Relaxed point defects in ZrAl4C4 (P-3m1)

Each is one defect in a periodic cell, named by the atoms that it adds and removes. Nearby atoms may have rearranged, and its site needn't be the most stable one. Unless it was free, the lattice is the bulk crystal's, which may come from another functional.

One C vacancy (Al36C35Zr9, charge +2), loosely relaxed in r2SCAN:
80
Lattice="10.0404 0 0 5.0202 8.6952 0 0 0 10.958" pbc="T T T"
Zr 1.683 2.902 0.015
Zr 5.024 2.894 0.007
Zr 8.363 2.904 0.02
Zr 6.694 5.792 0
Zr 5.016 8.677 0.026
Zr 8.382 8.689 0
C 3.349 1.923 1.388
C 6.702 1.93 1.387
C 5.025 4.828 1.375
C 8.377 4.831 1.388
C 11.716 4.835 1.388
C 6.706 7.736 1.383
C 10.044 7.734 1.369
C 13.385 7.738 1.385
C 10.046 1.932 1.472
Al 1.713 0.941 2.304
Al 8.33 0.942 2.303
Al 5.025 0.962 2.309
Al 3.351 3.866 2.311
Al 6.69 3.87 2.311
Al 10.043 3.909 2.302
Al 5.02 6.751 2.308
Al 8.374 6.758 2.307
Al 11.706 6.763 2.307
C 5.026 0.964 4.24
Al 10.043 1.93 4.209
C 3.357 3.867 4.235
C 6.694 3.868 4.234
C 5.025 6.757 4.233
C 8.373 6.763 4.238
C 11.715 6.763 4.239
C 1.676 0.965 4.274
C 8.373 0.966 4.269
C 10.044 3.862 4.27
Al 3.368 1.95 4.555
Al 6.677 1.951 4.552
Al 5.023 4.829 4.556
Al 8.344 4.837 4.558
Al 11.741 4.835 4.555
Al 6.69 7.699 4.558
Al 10.04 7.727 4.565
Al 13.395 7.7 4.552
Al 1.733 0.929 6.345
Al 8.311 0.932 6.34
Al 10.041 3.926 6.337
Al 5.021 0.952 6.388
Al 3.362 3.87 6.386
Al 6.685 3.872 6.383
Al 5.024 6.748 6.388
Al 8.371 6.764 6.393
Al 11.705 6.768 6.387
C 3.334 1.945 6.731
C 6.703 1.946 6.726
C 5.02 4.829 6.733
C 8.364 4.812 6.72
C 11.719 4.809 6.725
C 6.678 7.729 6.728
C 10.037 7.724 6.724
C 13.405 7.729 6.73
Al 10.038 7.73 8.645
Al 3.341 1.933 8.661
Al 6.698 1.935 8.658
Al 10.036 1.927 8.686
Al 5.023 4.824 8.659
Al 8.363 4.817 8.653
Al 11.717 4.816 8.655
Al 6.688 7.733 8.658
Al 13.398 7.728 8.66
C 1.652 0.97 9.573
C 5.016 0.961 9.583
C 8.372 0.969 9.575
C 10.034 3.844 9.567
C 3.336 3.853 9.603
C 6.694 3.851 9.599
C 5.017 6.76 9.602
C 8.361 6.752 9.586
C 11.708 6.753 9.588
Zr 10.045 5.813 10.936
Zr 11.705 8.687 10.949
Zr 3.353 5.794 10.957

One C vacancy (Al36C35Zr9, charge -2), loosely relaxed in r2SCAN:
80
Lattice="10.0404 0 0 5.0202 8.6952 0 0 0 10.958" pbc="T T T"
Zr 1.684 2.902 0.037
Zr 5.017 2.896 0.002
Zr 8.354 2.9 0.03
Zr 3.349 5.793 0.014
Zr 6.695 5.796 0.005
Zr 5.018 8.681 0.03
C 3.339 1.918 1.435
C 6.678 1.919 1.435
C 5.01 4.823 1.427
C 8.356 4.825 1.432
C 11.698 4.825 1.437
C 6.685 7.718 1.433
C 10.026 7.718 1.419
C 13.365 7.721 1.437
C 10.029 1.923 1.576
Al 1.729 0.927 2.285
Al 8.305 0.929 2.283
Al 5.016 0.957 2.29
Al 3.355 3.868 2.297
Al 6.681 3.867 2.295
Al 10.038 3.928 2.284
Al 5.016 6.752 2.295
Al 8.365 6.761 2.292
Al 11.701 6.763 2.293
Al 10.038 1.929 4.108
C 5.021 0.965 4.241
C 3.352 3.869 4.238
C 6.693 3.87 4.236
C 5.022 6.76 4.236
C 8.37 6.764 4.24
C 11.712 6.765 4.243
C 1.673 0.968 4.27
C 8.367 0.967 4.265
C 10.043 3.859 4.272
Al 6.675 1.949 4.543
Al 5.021 4.83 4.549
Al 13.393 7.703 4.543
Al 3.363 1.947 4.55
Al 8.348 4.837 4.555
Al 11.735 4.835 4.552
Al 6.69 7.705 4.552
Al 10.039 7.725 4.561
Al 1.709 0.942 6.346
Al 8.336 0.945 6.336
Al 10.04 3.895 6.348
Al 5.023 0.953 6.399
Al 3.361 3.869 6.397
Al 6.687 3.871 6.394
Al 5.026 6.751 6.396
Al 8.373 6.762 6.403
Al 11.709 6.766 6.4
C 3.333 1.941 6.727
C 6.713 1.942 6.726
C 5.023 4.827 6.729
C 8.369 4.808 6.719
C 11.717 4.804 6.724
C 6.682 7.732 6.719
C 10.041 7.723 6.722
C 13.409 7.734 6.727
Al 3.344 1.941 8.676
Al 6.704 1.939 8.677
Al 10.047 1.929 8.734
Al 5.027 4.831 8.677
Al 8.369 4.82 8.67
Al 11.727 4.819 8.676
Al 6.688 7.727 8.669
Al 10.048 7.726 8.661
Al 13.405 7.724 8.677
C 1.675 0.974 9.519
C 5.032 0.974 9.531
C 8.39 0.977 9.537
C 3.361 3.868 9.548
C 6.712 3.868 9.549
C 10.053 3.857 9.519
C 5.039 6.77 9.547
C 8.38 6.768 9.529
C 11.731 6.766 9.529
Zr 10.046 5.803 10.94
Zr 8.379 8.69 10.941
Zr 11.7 8.683 10.941

One Zr vacancy (Al36C36Zr8, charge -4), loosely relaxed in r2SCAN:
80
Lattice="10.0404 0 0 5.0202 8.6952 0 0 0 10.958" pbc="T T T"
Zr 8.411 2.828 0.004
Zr 11.659 2.817 0.009
Zr 8.265 8.692 0.005
Zr 10.044 5.806 0.058
C 3.348 1.938 1.363
C 6.701 1.936 1.366
C 10.042 2.033 1.438
C 5.023 4.844 1.371
C 8.376 4.838 1.398
C 11.705 4.842 1.397
C 6.774 7.688 1.437
C 10.042 7.719 1.393
C 13.311 7.689 1.448
Al 1.575 0.913 2.24
Al 8.465 0.91 2.233
Al 5.018 6.882 2.231
Al 5.021 0.946 2.271
Al 3.328 3.884 2.271
Al 6.705 3.877 2.273
Al 10.038 3.88 2.318
Al 8.368 6.756 2.316
Al 11.714 6.764 2.315
C 1.669 0.966 4.211
C 5.022 0.962 4.213
C 8.376 0.966 4.209
C 3.343 3.87 4.213
C 6.701 3.871 4.214
C 5.022 6.774 4.207
C 10.042 3.875 4.265
C 8.374 6.763 4.262
C 11.708 6.762 4.263
Al 3.337 1.929 4.532
Al 6.702 1.928 4.529
Al 5.019 4.843 4.529
Al 13.386 7.73 4.548
Al 10.039 1.934 4.557
Al 8.371 4.835 4.581
Al 11.707 4.834 4.579
Al 6.692 7.731 4.553
Al 10.039 7.724 4.579
Al 1.671 0.967 6.405
Al 5.018 0.973 6.374
Al 8.364 0.966 6.4
Al 3.35 3.862 6.373
Al 6.686 3.863 6.373
Al 10.038 3.854 6.424
Al 5.017 6.764 6.396
Al 8.355 6.769 6.424
Al 11.72 6.768 6.421
C 3.349 1.935 6.691
C 6.682 1.935 6.691
C 10.034 1.923 6.746
C 5.015 4.823 6.688
C 8.356 4.827 6.739
C 11.714 4.826 6.739
C 6.681 7.731 6.744
C 10.035 7.735 6.74
C 13.387 7.731 6.742
Al 3.343 1.934 8.639
Al 6.688 1.943 8.637
Al 5.019 4.82 8.634
Al 10.039 1.815 8.722
Al 8.351 4.82 8.681
Al 11.729 4.813 8.681
Al 6.592 7.789 8.719
Al 10.036 7.752 8.682
Al 13.479 7.785 8.714
C 1.745 1.009 9.506
C 8.283 1.011 9.515
C 5.014 6.667 9.514
C 5.015 0.979 9.559
C 3.353 3.856 9.554
C 6.678 3.859 9.555
C 10.034 3.853 9.583
C 8.356 6.761 9.587
C 11.708 6.757 9.591
Zr 6.794 0.008 10.948
Zr 5.01 2.892 10.896
Zr 3.402 5.882 10.945
Zr 6.641 5.871 10.947

One Al vacancy (Al35C36Zr9, charge -2, atomic moments summing to 0.5 μB), loosely relaxed in r2SCAN:
80
Lattice="10.0404 0 0 5.0202 8.6952 0 0 0 10.958" pbc="T T T"
Zr 3.366 0.006 0.042
Zr 5.037 2.893 0.019
Zr 6.703 5.81 0.03
Zr 10.04 5.805 0.045
Zr 13.38 5.811 0.014
Zr 11.71 8.688 0.01
C 10.041 1.935 1.328
C 3.359 1.937 1.382
C 6.685 1.944 1.391
C 5.03 4.837 1.372
C 8.367 4.849 1.392
C 11.725 4.841 1.386
C 6.706 7.721 1.392
C 10.04 7.732 1.44
C 13.384 7.722 1.394
Al 1.661 0.97 2.26
Al 5.023 0.977 2.323
Al 8.367 0.97 2.258
Al 6.727 3.849 2.297
Al 3.321 3.852 2.296
Al 10.04 3.853 2.262
Al 5.015 6.8 2.293
Al 8.364 6.761 2.328
Al 11.721 6.76 2.323
C 1.681 0.966 4.199
C 8.361 0.964 4.196
C 3.348 3.865 4.238
C 6.7 3.868 4.238
C 10.043 3.867 4.204
C 5.024 6.768 4.235
C 5.021 0.969 4.252
C 8.368 6.764 4.255
C 11.717 6.761 4.254
Al 10.036 1.926 4.47
Al 3.34 1.929 4.568
Al 6.699 1.931 4.564
Al 5.021 4.832 4.56
Al 8.377 4.826 4.574
Al 11.705 4.824 4.573
Al 6.694 7.738 4.57
Al 10.041 7.728 4.571
Al 13.387 7.736 4.564
Al 1.657 0.976 6.432
Al 5.02 0.964 6.393
Al 8.38 0.976 6.419
Al 3.345 3.864 6.405
Al 6.695 3.863 6.401
Al 5.019 6.768 6.398
Al 8.368 6.765 6.394
Al 11.712 6.765 6.394
Al 10.039 3.847 6.45
C 10.037 1.933 6.57
C 3.342 1.927 6.732
C 6.693 1.927 6.728
C 5.017 4.83 6.725
C 8.366 4.831 6.731
C 11.707 4.831 6.734
C 6.692 7.731 6.731
C 10.038 7.728 6.736
C 13.382 7.732 6.729
Al 3.345 1.899 8.666
Al 6.701 1.9 8.66
Al 5.023 4.833 8.656
Al 11.683 4.848 8.667
Al 8.387 4.851 8.666
Al 6.727 7.742 8.667
Al 10.033 7.721 8.669
Al 13.366 7.75 8.661
C 5.018 0.963 9.583
C 3.338 3.863 9.573
C 6.69 3.856 9.566
C 5.017 6.765 9.566
C 8.361 6.754 9.58
C 11.714 6.759 9.588
C 1.782 0.894 9.66
C 8.254 0.897 9.654
C 10.03 3.993 9.657
Zr 10.053 0.06 10.796
Zr 8.429 2.87 10.792
Zr 11.676 2.876 10.809

One interstitial C atom (Al36C37Zr9, charge +2, atomic moments summing to 1 μB), relaxed in r2SCAN:
82
Lattice="10.0404 0 0 5.0202 8.6952 0 0 0 10.958" pbc="T T T"
Zr 5.021 2.897 0.014
Zr 10.04 5.798 0.002
C 10.037 1.932 1.327
C 6.692 7.728 1.326
C 13.379 7.727 1.329
C 3.324 1.921 1.425
C 6.706 1.923 1.43
C 5.017 4.848 1.425
C 8.361 4.831 1.376
C 11.711 4.827 1.372
C 10.032 7.73 1.376
Al 1.64 0.948 2.157
Al 8.397 0.948 2.164
Al 5.019 6.799 2.158
Al 5.015 0.955 2.289
Al 3.332 3.869 2.289
Al 6.707 3.874 2.293
Al 10.038 3.865 2.283
Al 8.363 6.765 2.285
Al 11.708 6.763 2.28
C 0.013 0.009 4.058
C 1.329 0.768 4.128
C 8.724 0.763 4.131
C 5.021 7.18 4.114
C 5.017 0.949 4.235
C 3.328 3.876 4.235
C 6.717 3.883 4.237
C 10.042 3.911 4.223
C 8.405 6.743 4.226
C 11.681 6.746 4.222
Al 3.354 1.937 4.595
Al 6.664 1.952 4.598
Al 5.021 4.802 4.601
Al 8.39 4.844 4.584
Al 11.694 4.843 4.579
Al 10.041 7.708 4.579
Al 10.04 2.108 4.721
Al 6.84 7.639 4.722
Al 13.246 7.643 4.713
Al 5.018 0.946 6.394
Al 3.329 3.872 6.396
Al 6.714 3.875 6.402
Al 10.042 3.924 6.504
Al 8.421 6.732 6.5
Al 11.664 6.734 6.487
Al 1.658 0.955 6.683
Al 8.383 0.956 6.654
C 3.329 1.92 6.672
C 6.705 1.922 6.67
C 10.038 1.96 6.737
C 5.02 4.841 6.672
C 8.361 4.825 6.746
C 11.719 4.825 6.739
Al 5.02 6.778 6.686
C 6.718 7.71 6.737
C 10.04 7.734 6.739
C 13.361 7.712 6.73
Al 3.371 1.943 8.651
Al 6.674 1.941 8.651
Al 10.039 1.981 8.686
Al 5.021 4.801 8.655
Al 8.363 4.826 8.677
Al 11.725 4.828 8.67
Al 6.742 7.701 8.688
Al 10.045 7.734 8.669
Al 13.344 7.705 8.682
C 1.686 0.971 9.468
C 5.023 0.98 9.536
C 8.361 0.973 9.473
C 3.364 3.854 9.538
C 6.683 3.855 9.538
C 10.048 3.874 9.549
C 5.024 6.754 9.461
C 11.712 6.761 9.545
C 8.383 6.761 9.55
Zr 8.367 2.915 10.936
Zr 11.715 2.918 10.937
Zr 6.711 5.786 10.942
Zr 13.367 5.788 10.946
Zr 5.023 8.694 10.858
Zr 8.387 8.687 10.941
Zr 11.697 8.683 10.943

One interstitial C atom (Al36C37Zr9, charge +4), loosely relaxed in r2SCAN:
82
Lattice="10.0404 0 0 5.0202 8.6952 0 0 0 10.958" pbc="T T T"
Zr 1.693 2.881 0.027
Zr 4.99 2.889 0.046
Zr 8.333 2.951 0.002
Zr 3.347 5.735 0.049
C 8.372 4.824 1.334
C 6.711 7.704 1.342
C 10.069 7.723 1.33
C 3.399 1.898 1.368
C 6.753 1.896 1.395
C 5.034 4.812 1.384
C 11.738 4.86 1.365
C 13.409 7.775 1.395
C 10.098 1.943 1.598
Al 1.859 0.836 2.246
Al 10.041 4.058 2.244
Al 5.08 0.93 2.311
Al 8.38 0.955 2.252
Al 6.698 3.83 2.327
Al 3.365 3.852 2.321
Al 5.013 6.75 2.324
Al 8.384 6.752 2.285
Al 11.736 6.799 2.31
Al 10.359 2.091 3.791
C 1.785 0.931 4.176
C 5.103 0.943 4.244
C 3.378 3.858 4.232
C 10.087 3.942 4.173
C 8.394 6.754 4.211
C 11.756 6.807 4.244
C 6.721 3.839 4.252
C 5.033 6.762 4.25
C 8.578 1.057 4.359
Al 3.429 1.937 4.531
Al 8.358 4.837 4.534
Al 11.779 4.863 4.531
Al 6.716 7.681 4.536
Al 5.04 4.818 4.563
Al 10.058 7.715 4.582
Al 6.675 1.958 4.709
Al 13.422 7.661 4.709
C 9.209 1.429 5.473
Al 1.711 0.905 6.246
Al 10.026 3.896 6.243
Al 4.959 0.927 6.428
Al 3.348 3.843 6.373
Al 6.693 3.878 6.421
Al 5.051 6.72 6.42
Al 8.368 6.742 6.392
Al 11.67 6.697 6.426
C 9.848 1.804 6.583
C 3.284 1.921 6.714
C 5.013 4.803 6.742
C 8.375 4.798 6.702
C 11.691 4.751 6.711
C 6.686 7.719 6.704
C 10.03 7.701 6.723
C 6.605 1.932 6.779
C 13.363 7.617 6.779
Al 8.075 0.774 7.167
Al 3.307 1.933 8.648
Al 8.394 4.809 8.628
Al 11.709 4.759 8.646
Al 6.713 7.729 8.63
Al 10.047 7.708 8.633
Al 10.046 1.906 8.707
Al 6.529 2.028 8.709
Al 5.024 4.803 8.667
Al 13.409 7.498 8.708
C 8.33 0.918 9.353
C 1.632 0.968 9.56
C 4.99 0.963 9.589
C 3.337 3.838 9.623
C 10.035 3.781 9.56
C 6.698 3.857 9.615
C 5.038 6.729 9.615
C 8.38 6.746 9.572
C 11.714 6.7 9.591
Zr 10.068 5.821 10.906
Zr 8.415 8.671 10.908
Zr 11.719 8.681 10.932
Zr 6.704 5.783 10.955
Zr 5.069 8.597 10.954

One interstitial C atom (Al36C37Zr9, charge -2), loosely relaxed in r2SCAN:
82
Lattice="10.0404 0 0 5.0202 8.6952 0 0 0 10.958" pbc="T T T"
Zr 10.056 0.045 0.012
Zr 5.049 2.898 0.008
Zr 8.408 2.896 0.015
Zr 13.394 5.829 0.012
C 10.423 2.151 1.211
C 3.397 1.94 1.385
C 6.602 1.893 1.415
C 5.04 4.849 1.389
C 8.387 4.815 1.393
C 11.741 4.875 1.387
C 10.022 7.717 1.373
C 13.309 7.67 1.418
C 6.688 7.756 1.398
C 9.411 1.574 1.786
Al 1.851 0.954 2.293
Al 4.977 0.975 2.289
Al 6.702 3.837 2.306
Al 3.366 3.88 2.295
Al 10.115 4.021 2.296
Al 11.697 6.73 2.291
Al 4.997 6.795 2.309
Al 8.369 6.773 2.29
Al 7.945 0.727 2.484
C 1.66 0.983 4.204
C 5.004 0.967 4.231
C 3.359 3.876 4.228
C 6.698 3.867 4.238
C 10.043 3.852 4.206
C 5.02 6.774 4.24
C 8.367 6.767 4.223
C 11.705 6.756 4.233
C 8.281 0.924 4.354
Al 9.983 1.903 4.514
Al 3.338 1.948 4.575
Al 6.652 1.951 4.624
Al 5.03 4.84 4.567
Al 8.37 4.829 4.556
Al 11.72 4.821 4.576
Al 6.692 7.738 4.555
Al 10.038 7.729 4.559
Al 13.381 7.689 4.628
Al 8.337 0.95 6.415
Al 1.658 0.978 6.385
Al 5.004 0.961 6.404
Al 10.042 3.848 6.39
Al 3.363 3.876 6.403
Al 6.702 3.879 6.408
Al 5.035 6.766 6.408
Al 8.364 6.762 6.385
Al 11.702 6.753 6.404
C 3.339 1.937 6.697
C 6.668 1.942 6.746
C 10.018 1.92 6.706
C 5.035 4.838 6.716
C 8.376 4.831 6.709
C 11.714 4.82 6.698
C 6.699 7.736 6.706
C 10.035 7.725 6.714
C 13.385 7.7 6.745
Al 3.381 1.948 8.624
Al 10.068 1.948 8.644
Al 8.392 4.828 8.647
Al 11.74 4.852 8.626
Al 6.704 7.747 8.644
Al 10.061 7.733 8.638
Al 6.711 1.96 8.668
Al 5.04 4.846 8.654
Al 13.42 7.721 8.665
C 1.731 0.975 9.493
C 5.045 0.976 9.548
C 3.412 3.903 9.484
C 10.074 3.909 9.494
C 8.382 6.774 9.549
C 11.733 6.774 9.539
C 8.398 0.982 9.561
C 6.726 3.889 9.561
C 5.057 6.781 9.559
Zr 3.351 0.012 10.895
Zr 1.778 2.961 10.856
Zr 10.051 5.797 10.915
Zr 11.716 8.694 10.943
Zr 6.688 5.798 10.957

One interstitial Zr atom (Al36C36Zr10, charge +2), loosely relaxed in r2SCAN:
82
Lattice="10.0404 0 0 5.0202 8.6952 0 0 0 10.958" pbc="T T T"
Zr 11.709 8.662 0.001
C 6.676 7.543 1.214
C 3.385 1.896 1.342
C 10.022 1.859 1.332
C 5.06 4.802 1.338
C 8.32 4.775 1.314
C 11.713 4.779 1.343
C 10.042 7.667 1.307
C 13.387 7.669 1.323
C 6.703 1.872 1.358
Al 3.499 3.897 2.148
Zr 1.704 0.708 2.239
Al 5.029 0.938 2.247
Al 9.888 3.898 2.154
Al 5.007 6.703 2.23
Al 8.374 6.696 2.223
Al 8.367 0.924 2.254
Al 6.684 3.808 2.258
Al 11.713 6.729 2.258
Al 11.718 2.955 3.549
C 3.274 3.841 4.141
C 10.117 3.839 4.142
C 5.054 0.939 4.187
C 8.343 0.94 4.195
C 6.695 3.846 4.195
C 5.022 6.774 4.176
C 8.368 6.776 4.167
C 11.714 6.822 4.191
C 1.673 1.12 4.334
Al 6.695 1.907 4.531
Al 5.017 4.827 4.532
Al 8.363 4.828 4.533
Al 10.04 7.732 4.535
Al 13.387 7.73 4.535
Al 6.69 7.697 4.626
Al 3.519 1.887 4.711
Al 9.874 1.89 4.713
Al 11.711 5.019 4.7
Al 6.69 3.842 6.339
Al 8.319 0.927 6.447
Al 5.008 6.751 6.373
Al 8.374 6.753 6.382
Al 11.712 6.817 6.442
Al 5.068 0.927 6.456
Al 1.669 0.995 6.46
Al 3.345 3.865 6.504
Al 10.037 3.866 6.511
C 3.38 1.924 6.71
C 6.692 1.924 6.699
C 9.998 1.928 6.718
C 5.016 4.816 6.653
C 8.36 4.819 6.655
C 11.708 4.848 6.696
C 6.688 7.731 6.662
C 10.027 7.71 6.692
C 13.393 7.71 6.696
Al 3.344 1.903 8.629
Al 6.694 1.902 8.621
Al 10.037 1.91 8.639
Al 5.022 4.794 8.595
Al 8.368 4.799 8.601
Al 11.716 4.807 8.634
Al 6.696 7.691 8.59
Al 10.064 7.683 8.609
Al 13.364 7.672 8.613
C 1.672 0.931 9.478
C 5.015 0.932 9.498
C 8.362 0.929 9.524
C 3.343 3.835 9.471
C 6.689 3.823 9.501
C 10.039 3.842 9.488
C 5.009 6.717 9.496
C 8.375 6.729 9.491
C 11.71 6.725 9.498
Zr 8.416 8.612 10.796
Zr 15.009 8.61 10.798
Zr 5.023 2.843 10.865
Zr 8.34 2.843 10.888
Zr 1.678 2.879 10.924
Zr 6.684 5.701 10.875
Zr 3.334 5.76 10.891
Zr 10.057 5.764 10.88

One interstitial Al atom (Al37C36Zr9, charge +3), loosely relaxed in r2SCAN:
82
Lattice="10.0404 0 0 5.0202 8.6952 0 0 0 10.958" pbc="T T T"
Zr 10.041 5.799 0.031
Zr 10.039 0.002 0.06
C 3.387 1.96 1.346
C 6.659 1.954 1.339
C 5.024 4.794 1.336
C 8.368 4.833 1.346
C 11.727 4.834 1.346
C 10.045 7.739 1.349
C 10.049 1.923 1.39
C 6.684 7.75 1.398
C 13.403 7.741 1.385
Al 1.851 1.073 2.208
Al 8.194 1.079 2.211
Al 5.028 6.558 2.209
Al 5.016 0.973 2.291
Al 3.352 3.861 2.292
Al 6.692 3.864 2.287
Al 10.04 3.862 2.305
Al 8.359 6.769 2.306
Al 11.717 6.767 2.309
Al 5.027 8.694 3.437
C 1.588 0.917 4.162
C 8.459 0.916 4.161
C 5.023 0.96 4.223
C 3.342 3.87 4.223
C 6.706 3.87 4.218
C 10.043 3.909 4.232
C 8.406 6.743 4.235
C 11.685 6.745 4.235
C 5.022 6.864 4.161
Al 3.339 1.927 4.57
Al 6.699 1.928 4.569
Al 5.02 4.838 4.571
Al 8.373 4.834 4.568
Al 11.709 4.835 4.572
Al 10.042 7.723 4.571
Al 10.039 2.082 4.706
Al 6.821 7.651 4.708
Al 13.265 7.656 4.707
Al 5.018 0.963 6.374
Al 3.342 3.865 6.375
Al 6.696 3.866 6.376
Al 1.666 0.962 6.492
Al 8.371 0.963 6.497
Al 10.04 3.916 6.458
Al 8.411 6.738 6.458
Al 11.67 6.738 6.46
Al 5.019 6.768 6.499
C 3.334 1.925 6.685
C 6.697 1.926 6.686
C 10.036 1.951 6.726
C 5.017 4.837 6.686
C 8.355 4.824 6.734
C 11.72 4.824 6.734
C 6.707 7.717 6.727
C 10.037 7.738 6.734
C 13.369 7.719 6.727
Al 3.343 1.929 8.62
Al 6.693 1.927 8.622
Al 5.015 4.829 8.621
Al 8.368 4.831 8.648
Al 11.715 4.831 8.65
Al 10.045 7.732 8.65
Al 10.041 1.923 8.661
Al 6.687 7.733 8.662
Al 13.388 7.73 8.665
C 8.358 0.966 9.55
C 5.017 6.754 9.548
C 1.671 0.962 9.55
C 5.012 0.965 9.56
C 3.341 3.855 9.56
C 6.687 3.861 9.564
C 10.034 3.854 9.575
C 8.357 6.765 9.579
C 11.712 6.761 9.573
Zr 5.022 2.893 10.908
Zr 8.37 2.921 10.899
Zr 11.717 2.925 10.905
Zr 6.709 5.784 10.895
Zr 13.369 5.791 10.918
Zr 8.387 8.683 10.903
Zr 11.696 8.684 10.92

C in place of one Zr atom (Al36C37Zr8, charge -2), loosely relaxed in r2SCAN:
81
Lattice="10.0404 0 0 5.0202 8.6952 0 0 0 10.958" pbc="T T T"
Zr 11.652 2.809 0.016
Zr 5.019 2.901 0.001
Zr 10.077 5.826 0.012
Zr 8.26 8.694 0.026
C 14.027 8.054 1.097
C 3.354 1.946 1.35
C 6.714 1.929 1.343
C 5.025 4.861 1.344
C 10.068 2.103 1.428
C 8.381 4.838 1.375
C 11.71 4.863 1.383
C 6.867 7.675 1.425
C 10.048 7.718 1.372
C 13.03 7.574 1.711
Al 1.58 0.913 2.249
Al 5.038 0.926 2.277
Al 8.472 1.191 2.288
Al 3.32 3.914 2.278
Al 6.727 3.894 2.27
Al 10.045 3.914 2.323
Al 8.411 6.743 2.317
Al 5.277 6.762 2.276
Al 11.473 6.644 2.404
C 1.677 0.972 4.208
C 5.028 0.969 4.212
C 8.381 0.973 4.201
C 3.351 3.877 4.212
C 6.709 3.875 4.204
C 5.034 6.778 4.192
C 10.047 3.877 4.263
C 8.38 6.765 4.258
C 11.693 6.755 4.305
Al 3.345 1.936 4.519
Al 6.697 1.935 4.54
Al 5.023 4.839 4.536
Al 13.384 7.727 4.546
Al 10.057 1.941 4.575
Al 8.381 4.841 4.577
Al 11.714 4.821 4.604
Al 6.709 7.744 4.568
Al 10.029 7.74 4.606
Al 1.686 0.977 6.401
Al 5.022 0.984 6.372
Al 8.375 0.97 6.392
Al 3.361 3.864 6.369
Al 6.701 3.872 6.355
Al 10.04 3.857 6.415
Al 5.028 6.772 6.387
Al 8.357 6.77 6.412
Al 11.721 6.769 6.42
C 3.359 1.944 6.697
C 6.693 1.942 6.676
C 10.043 1.926 6.737
C 5.027 4.83 6.67
C 8.365 4.832 6.724
C 11.721 4.823 6.732
C 6.688 7.74 6.735
C 10.036 7.744 6.731
C 13.396 7.734 6.717
Al 3.352 1.941 8.638
Al 6.705 1.984 8.601
Al 5.067 4.815 8.597
Al 8.373 4.834 8.647
Al 9.999 7.744 8.649
Al 10.06 1.809 8.702
Al 11.705 4.791 8.651
Al 6.596 7.816 8.702
Al 13.483 7.781 8.674
C 1.757 1.022 9.513
C 8.29 1.002 9.503
C 6.703 3.871 9.541
C 5.016 6.673 9.498
C 5.04 0.989 9.561
C 3.376 3.876 9.557
C 10.04 3.851 9.563
C 8.358 6.772 9.564
C 11.717 6.763 9.577
Zr 6.69 0.092 10.776
Zr 3.414 5.748 10.785
Zr 8.418 2.896 10.908
Zr 6.704 5.847 10.888

C in place of one Al atom (Al35C37Zr9, charge +1), loosely relaxed in r2SCAN:
81
Lattice="10.0404 0 0 5.0202 8.6952 0 0 0 10.958" pbc="T T T"
Zr 1.684 2.905 0.006
Zr 3.354 5.8 0.009
Zr 5.024 8.689 0
C 10.047 1.931 1.31
C 3.348 1.936 1.399
C 6.701 1.935 1.397
C 5.025 4.836 1.364
C 8.374 4.832 1.397
C 11.717 4.83 1.396
C 6.698 7.736 1.396
C 10.045 7.732 1.38
C 13.393 7.735 1.395
Al 1.641 0.984 2.264
Al 5.022 0.974 2.308
Al 8.398 0.984 2.259
Al 10.037 3.824 2.262
Al 3.353 3.864 2.315
Al 6.691 3.867 2.313
Al 5.023 6.759 2.315
Al 8.366 6.76 2.307
Al 11.715 6.762 2.309
C 5.025 0.975 4.238
C 1.34 1.167 4.219
C 8.706 1.161 4.217
C 10.041 1.931 4.248
C 10.05 3.473 4.228
C 3.361 3.871 4.236
C 6.686 3.874 4.235
C 5.025 6.751 4.236
C 8.365 6.759 4.235
C 11.725 6.759 4.237
Al 3.283 1.967 4.583
Al 6.757 1.968 4.58
Al 5.02 4.83 4.574
Al 8.369 4.76 4.582
Al 11.713 4.755 4.584
Al 10.042 7.728 4.565
Al 6.635 7.765 4.581
Al 13.449 7.765 4.58
Al 5.019 0.968 6.365
Al 8.457 1.019 6.45
Al 3.351 3.865 6.4
Al 6.688 3.866 6.398
Al 5.02 6.758 6.396
Al 8.365 6.761 6.37
Al 11.716 6.761 6.368
Al 1.581 1.019 6.45
Al 10.04 3.759 6.454
C 3.319 1.918 6.698
C 6.714 1.919 6.696
C 5.017 4.828 6.731
C 8.383 4.815 6.7
C 11.689 4.813 6.7
C 10.038 7.726 6.71
C 6.689 7.751 6.697
C 13.386 7.754 6.696
C 10.037 1.931 6.933
Al 3.336 1.921 8.638
Al 6.7 1.921 8.634
Al 8.374 4.827 8.637
Al 11.707 4.826 8.64
Al 6.695 7.736 8.637
Al 10.039 7.727 8.63
Al 13.387 7.734 8.637
Al 5.018 4.83 8.652
Al 10.043 1.931 8.781
C 1.684 0.948 9.62
C 5.014 0.962 9.575
C 8.346 0.955 9.622
C 3.341 3.854 9.578
C 6.69 3.855 9.579
C 10.033 3.88 9.623
C 5.015 6.757 9.573
C 8.359 6.755 9.579
C 11.711 6.758 9.577
Zr 5.022 2.897 10.949
Zr 10.042 5.802 10.944
Zr 11.709 8.689 10.943
Zr 8.359 2.901 10.951
Zr 6.692 5.794 10.956
Zr 8.375 8.69 10.951
